Relaxed structures from a DFT study of SiH3F adsorbed on Si-terminated tetragonal MoSi2(112)

They can include metastable forms and reference structures, such as a clean host or a free molecule. Learned potentials proposed many of the starting structures, and made any amorphous part.

A slab (FH3Mo24Si61), relaxed in rev-vdW-DF2 with the first 48 atoms held:
89
Lattice="12.8556 0 0 -3.222 9.6417 0 0 0 25" pbc="T T F"
Si 3.178 3.18 6
Si 9.606 3.18 6
Si -0.039 6.394 6
Si 6.389 6.394 6
Si 3.172 9.608 6
Si 9.6 9.608 6
Si 5.609 2.397 6.673
Si 12.036 2.397 6.673
Si 2.392 5.611 6.673
Si 8.82 5.611 6.673
Si -0.825 8.825 6.673
Si 5.603 8.825 6.673
Mo 1.581 1.583 7.321
Mo 8.009 1.583 7.321
Mo 4.793 4.797 7.321
Mo 11.22 4.797 7.321
Mo 1.576 8.011 7.321
Mo 8.004 8.011 7.321
Si 3.982 0.769 7.968
Si 10.41 0.769 7.968
Si 0.765 3.983 7.968
Si 7.193 3.983 7.968
Si 3.977 7.197 7.968
Si 10.404 7.197 7.968
Si 3.196 3.199 8.641
Si 9.624 3.199 8.641
Si -0.02 6.413 8.641
Si 6.407 6.413 8.641
Si 3.191 9.627 8.641
Si 9.619 9.627 8.641
Mo 5.597 2.385 9.289
Mo 12.024 2.385 9.289
Mo 2.38 5.599 9.289
Mo 8.808 5.599 9.289
Mo -0.836 8.813 9.289
Mo 5.591 8.813 9.289
Si 1.57 1.571 9.937
Si 7.997 1.571 9.937
Si 4.781 4.785 9.937
Si 11.209 4.785 9.937
Si 1.564 7.999 9.937
Si 7.992 7.999 9.937
Si 4 0.787 10.609
Si 10.428 0.787 10.609
Si 0.784 4.001 10.609
Si 7.212 4.001 10.609
Si 3.995 7.215 10.609
Si 10.423 7.215 10.609
Mo 3.189 3.19 11.262
Mo 9.616 3.189 11.259
Mo -0.028 6.404 11.26
Mo 6.4 6.404 11.262
Mo 3.184 9.617 11.262
Mo 9.611 9.617 11.261
Si 12.036 2.404 11.848
Si 5.608 2.405 11.851
Si 2.393 5.617 11.853
Si 8.82 5.618 11.851
Si -0.825 8.831 11.852
Si 5.604 8.831 11.851
Si 1.592 1.571 12.731
Si 8.02 1.572 12.731
Si 4.801 4.786 12.734
Si 11.229 4.783 12.733
Si 1.588 8.001 12.728
Si 8.014 7.999 12.731
Mo 4.025 0.809 13.167
Mo 10.454 0.809 13.167
Mo 0.807 4.023 13.165
Mo 7.237 4.023 13.168
Mo -2.408 7.236 13.166
Mo 4.019 7.236 13.167
Si 9.65 3.15 13.858
Si 3.22 3.155 13.86
Si 0.006 6.368 13.853
Si 6.434 6.366 13.86
Si 3.216 9.58 13.86
Si 9.645 9.579 13.859
Si -0.608 2.305 14.322
Si 5.818 2.307 14.327
Si 2.593 5.526 14.334
Si 9.04 5.512 14.327
Si -0.615 8.734 14.332
Si 5.814 8.733 14.326
H -0.58 6.108 16.766
F 10.955 3.984 17.061
H 0.59 4.062 17.44
Si -0.651 4.868 17.588
H -0.909 5.196 19.016

A slab (FH3Mo24Si61), relaxed in rev-vdW-DF2 with the first 48 atoms held:
89
Lattice="12.8556 0 0 -3.222 9.6417 0 0 0 25" pbc="T T F"
Si 3.178 3.18 6
Si 9.606 3.18 6
Si -0.039 6.394 6
Si 6.389 6.394 6
Si 3.172 9.608 6
Si 9.6 9.608 6
Si 5.609 2.397 6.673
Si 12.036 2.397 6.673
Si 2.392 5.611 6.673
Si 8.82 5.611 6.673
Si -0.825 8.825 6.673
Si 5.603 8.825 6.673
Mo 1.581 1.583 7.321
Mo 8.009 1.583 7.321
Mo 4.793 4.797 7.321
Mo 11.22 4.797 7.321
Mo 1.576 8.011 7.321
Mo 8.004 8.011 7.321
Si 3.982 0.769 7.968
Si 10.41 0.769 7.968
Si 0.765 3.983 7.968
Si 7.193 3.983 7.968
Si 3.977 7.197 7.968
Si 10.404 7.197 7.968
Si 3.196 3.199 8.641
Si 9.624 3.199 8.641
Si -0.02 6.413 8.641
Si 6.407 6.413 8.641
Si 3.191 9.627 8.641
Si 9.619 9.627 8.641
Mo 5.597 2.385 9.289
Mo 12.024 2.385 9.289
Mo 2.38 5.599 9.289
Mo 8.808 5.599 9.289
Mo -0.836 8.813 9.289
Mo 5.591 8.813 9.289
Si 1.57 1.571 9.937
Si 7.997 1.571 9.937
Si 4.781 4.785 9.937
Si 11.209 4.785 9.937
Si 1.564 7.999 9.937
Si 7.992 7.999 9.937
Si 4 0.787 10.609
Si 10.428 0.787 10.609
Si 0.784 4.001 10.609
Si 7.212 4.001 10.609
Si 3.995 7.215 10.609
Si 10.423 7.215 10.609
Mo 3.188 3.189 11.262
Mo 9.617 3.189 11.262
Mo -0.028 6.403 11.263
Mo 6.4 6.403 11.265
Mo 3.183 9.617 11.263
Mo 9.611 9.617 11.264
Si 12.036 2.405 11.848
Si 2.391 5.618 11.849
Si 5.599 8.835 11.84
Si 5.609 2.403 11.851
Si 8.821 5.616 11.852
Si -0.824 8.831 11.851
Si 1.593 1.569 12.729
Si 8.019 1.57 12.733
Si 4.803 4.783 12.727
Si 11.232 4.785 12.729
Si 1.587 7.998 12.731
Si 8.019 7.996 12.721
Mo 4.025 0.808 13.167
Mo 10.452 0.808 13.167
Mo 0.809 4.023 13.168
Mo 7.237 4.021 13.166
Mo -2.409 7.236 13.169
Mo 4.02 7.236 13.167
Si 3.222 3.148 13.861
Si 9.651 3.149 13.858
Si 0.006 6.363 13.861
Si 6.432 6.353 13.865
Si 3.217 9.575 13.864
Si 9.642 9.574 13.863
Si -0.591 2.295 14.321
Si 5.828 2.298 14.328
Si 2.615 5.512 14.324
Si 9.041 5.508 14.331
Si -0.605 8.728 14.327
Si 5.843 8.706 14.299
H 8.458 1.831 16.379
H 10.701 1.048 17.041
H 5.575 9.147 17.085
Si 9.236 0.923 17.268
F 8.926 1.345 18.796

A slab (FH3Mo24Si61), relaxed in rev-vdW-DF2 with the first 48 atoms held:
89
Lattice="12.8556 0 0 -3.222 9.6417 0 0 0 25" pbc="T T F"
Si 3.178 3.18 6
Si 9.606 3.18 6
Si -0.039 6.394 6
Si 6.389 6.394 6
Si 3.172 9.608 6
Si 9.6 9.608 6
Si 5.609 2.397 6.673
Si 12.036 2.397 6.673
Si 2.392 5.611 6.673
Si 8.82 5.611 6.673
Si -0.825 8.825 6.673
Si 5.603 8.825 6.673
Mo 1.581 1.583 7.321
Mo 8.009 1.583 7.321
Mo 4.793 4.797 7.321
Mo 11.22 4.797 7.321
Mo 1.576 8.011 7.321
Mo 8.004 8.011 7.321
Si 3.982 0.769 7.968
Si 10.41 0.769 7.968
Si 0.765 3.983 7.968
Si 7.193 3.983 7.968
Si 3.977 7.197 7.968
Si 10.404 7.197 7.968
Si 3.196 3.199 8.641
Si 9.624 3.199 8.641
Si -0.02 6.413 8.641
Si 6.407 6.413 8.641
Si 3.191 9.627 8.641
Si 9.619 9.627 8.641
Mo 5.597 2.385 9.289
Mo 12.024 2.385 9.289
Mo 2.38 5.599 9.289
Mo 8.808 5.599 9.289
Mo -0.836 8.813 9.289
Mo 5.591 8.813 9.289
Si 1.57 1.571 9.937
Si 7.997 1.571 9.937
Si 4.781 4.785 9.937
Si 11.209 4.785 9.937
Si 1.564 7.999 9.937
Si 7.992 7.999 9.937
Si 4 0.787 10.609
Si 10.428 0.787 10.609
Si 0.784 4.001 10.609
Si 7.212 4.001 10.609
Si 3.995 7.215 10.609
Si 10.423 7.215 10.609
Mo 3.189 3.189 11.262
Mo 9.616 3.189 11.26
Mo -0.028 6.403 11.259
Mo 6.4 6.404 11.262
Mo 3.183 9.618 11.262
Mo 9.611 9.617 11.262
Si 12.036 2.405 11.849
Si 8.821 5.617 11.85
Si -0.825 8.832 11.85
Si 5.609 2.404 11.851
Si 2.393 5.617 11.851
Si 5.604 8.831 11.851
Si 1.593 1.571 12.73
Si 8.019 1.572 12.732
Si 4.801 4.786 12.734
Si 11.23 4.784 12.735
Si 1.587 7.999 12.729
Si 8.013 7.999 12.731
Mo 4.025 0.809 13.167
Mo 10.453 0.808 13.167
Mo 0.808 4.024 13.166
Mo 7.236 4.023 13.167
Mo -2.407 7.236 13.167
Mo 4.018 7.236 13.167
Si 3.221 3.156 13.86
Si 9.651 3.153 13.857
Si 0.007 6.366 13.854
Si 6.432 6.368 13.859
Si 3.215 9.582 13.86
Si 9.646 9.575 13.859
Si -0.598 2.295 14.322
Si 5.813 2.31 14.328
Si 2.591 5.528 14.331
Si 9.025 5.522 14.326
Si -0.602 8.724 14.325
Si 5.807 8.738 14.329
H 10.977 4.496 16.639
F -0.148 6.276 17.062
H 0.29 3.857 17.596
Si -0.788 4.881 17.577
H -1.325 5.115 18.945

A slab (FH3Mo24Si61), relaxed in rev-vdW-DF2 with the first 48 atoms held:
89
Lattice="12.8556 0 0 -3.222 9.6417 0 0 0 25" pbc="T T F"
Si 3.178 3.18 6
Si 9.606 3.18 6
Si -0.039 6.394 6
Si 6.389 6.394 6
Si 3.172 9.608 6
Si 9.6 9.608 6
Si 5.609 2.397 6.673
Si 12.036 2.397 6.673
Si 2.392 5.611 6.673
Si 8.82 5.611 6.673
Si -0.825 8.825 6.673
Si 5.603 8.825 6.673
Mo 1.581 1.583 7.321
Mo 8.009 1.583 7.321
Mo 4.793 4.797 7.321
Mo 11.22 4.797 7.321
Mo 1.576 8.011 7.321
Mo 8.004 8.011 7.321
Si 3.982 0.769 7.968
Si 10.41 0.769 7.968
Si 0.765 3.983 7.968
Si 7.193 3.983 7.968
Si 3.977 7.197 7.968
Si 10.404 7.197 7.968
Si 3.196 3.199 8.641
Si 9.624 3.199 8.641
Si -0.02 6.413 8.641
Si 6.407 6.413 8.641
Si 3.191 9.627 8.641
Si 9.619 9.627 8.641
Mo 5.597 2.385 9.289
Mo 12.024 2.385 9.289
Mo 2.38 5.599 9.289
Mo 8.808 5.599 9.289
Mo -0.836 8.813 9.289
Mo 5.591 8.813 9.289
Si 1.57 1.571 9.937
Si 7.997 1.571 9.937
Si 4.781 4.785 9.937
Si 11.209 4.785 9.937
Si 1.564 7.999 9.937
Si 7.992 7.999 9.937
Si 4 0.787 10.609
Si 10.428 0.787 10.609
Si 0.784 4.001 10.609
Si 7.212 4.001 10.609
Si 3.995 7.215 10.609
Si 10.423 7.215 10.609
Mo 3.189 3.189 11.262
Mo 9.616 3.189 11.262
Mo -0.027 6.403 11.264
Mo 6.4 6.403 11.263
Mo 3.183 9.617 11.264
Mo 9.611 9.617 11.263
Si 5.608 2.405 11.849
Si 8.819 5.618 11.849
Si -0.828 8.835 11.841
Si 12.037 2.403 11.851
Si 2.393 5.616 11.852
Si 5.603 8.831 11.851
Si 1.591 1.57 12.733
Si 8.021 1.57 12.729
Si 4.804 4.785 12.729
Si 11.23 4.783 12.727
Si 1.59 7.996 12.722
Si 8.014 7.998 12.731
Mo 4.024 0.808 13.167
Mo 10.452 0.808 13.167
Mo 0.809 4.021 13.166
Mo 7.237 4.023 13.168
Mo -2.408 7.236 13.167
Mo 4.019 7.236 13.169
Si 3.223 3.149 13.858
Si 9.65 3.149 13.861
Si 0.004 6.354 13.864
Si 6.433 6.364 13.861
Si 3.214 9.575 13.863
Si 9.645 9.575 13.863
Si -0.601 2.299 14.328
Si 5.834 2.296 14.322
Si 2.612 5.51 14.331
Si 9.04 5.514 14.324
Si -0.587 8.708 14.301
Si 5.821 8.729 14.327
H 2.028 1.849 16.386
H 4.247 1.013 17.055
H -0.917 9.157 17.091
Si 2.779 0.921 17.277
F 2.474 1.347 18.804

A slab (FH3Mo24Si61), relaxed in rev-vdW-DF2 with the first 48 atoms held:
89
Lattice="12.8556 0 0 -3.222 9.6417 0 0 0 25" pbc="T T F"
Si 3.178 3.18 6
Si 9.606 3.18 6
Si -0.039 6.394 6
Si 6.389 6.394 6
Si 3.172 9.608 6
Si 9.6 9.608 6
Si 5.609 2.397 6.673
Si 12.036 2.397 6.673
Si 2.392 5.611 6.673
Si 8.82 5.611 6.673
Si -0.825 8.825 6.673
Si 5.603 8.825 6.673
Mo 1.581 1.583 7.321
Mo 8.009 1.583 7.321
Mo 4.793 4.797 7.321
Mo 11.22 4.797 7.321
Mo 1.576 8.011 7.321
Mo 8.004 8.011 7.321
Si 3.982 0.769 7.968
Si 10.41 0.769 7.968
Si 0.765 3.983 7.968
Si 7.193 3.983 7.968
Si 3.977 7.197 7.968
Si 10.404 7.197 7.968
Si 3.196 3.199 8.641
Si 9.624 3.199 8.641
Si -0.02 6.413 8.641
Si 6.407 6.413 8.641
Si 3.191 9.627 8.641
Si 9.619 9.627 8.641
Mo 5.597 2.385 9.289
Mo 12.024 2.385 9.289
Mo 2.38 5.599 9.289
Mo 8.808 5.599 9.289
Mo -0.836 8.813 9.289
Mo 5.591 8.813 9.289
Si 1.57 1.571 9.937
Si 7.997 1.571 9.937
Si 4.781 4.785 9.937
Si 11.209 4.785 9.937
Si 1.564 7.999 9.937
Si 7.992 7.999 9.937
Si 4 0.787 10.609
Si 10.428 0.787 10.609
Si 0.784 4.001 10.609
Si 7.212 4.001 10.609
Si 3.995 7.215 10.609
Si 10.423 7.215 10.609
Mo 3.189 3.19 11.26
Mo 9.617 3.189 11.262
Mo -0.028 6.403 11.262
Mo 6.4 6.404 11.262
Mo 3.183 9.617 11.262
Mo 9.61 9.617 11.259
Si -0.825 8.833 11.847
Si 5.609 2.403 11.853
Si 12.037 2.404 11.851
Si 2.392 5.617 11.852
Si 8.82 5.617 11.85
Si 5.603 8.832 11.851
Si 1.59 1.569 12.734
Si 8.018 1.572 12.734
Si 4.804 4.787 12.728
Si 11.231 4.785 12.73
Si 1.587 7.998 12.73
Si 8.014 7.999 12.731
Mo 4.023 0.809 13.165
Mo 10.453 0.809 13.168
Mo 0.809 4.022 13.166
Mo 7.236 4.022 13.167
Mo -2.408 7.237 13.167
Mo 4.019 7.237 13.167
Si 3.222 3.155 13.853
Si 9.65 3.152 13.86
Si 0.006 6.364 13.86
Si 6.433 6.366 13.86
Si 3.214 9.583 13.86
Si 9.644 9.577 13.858
Si -0.599 2.298 14.329
Si 5.81 2.311 14.334
Si 2.602 5.52 14.332
Si 9.031 5.519 14.326
Si -0.612 8.731 14.32
Si 5.813 8.734 14.327
H 2.56 2.848 16.741
F 1.374 0.652 17.081
H 3.857 0.89 17.442
Si 2.569 1.62 17.585
H 2.299 1.956 19.009
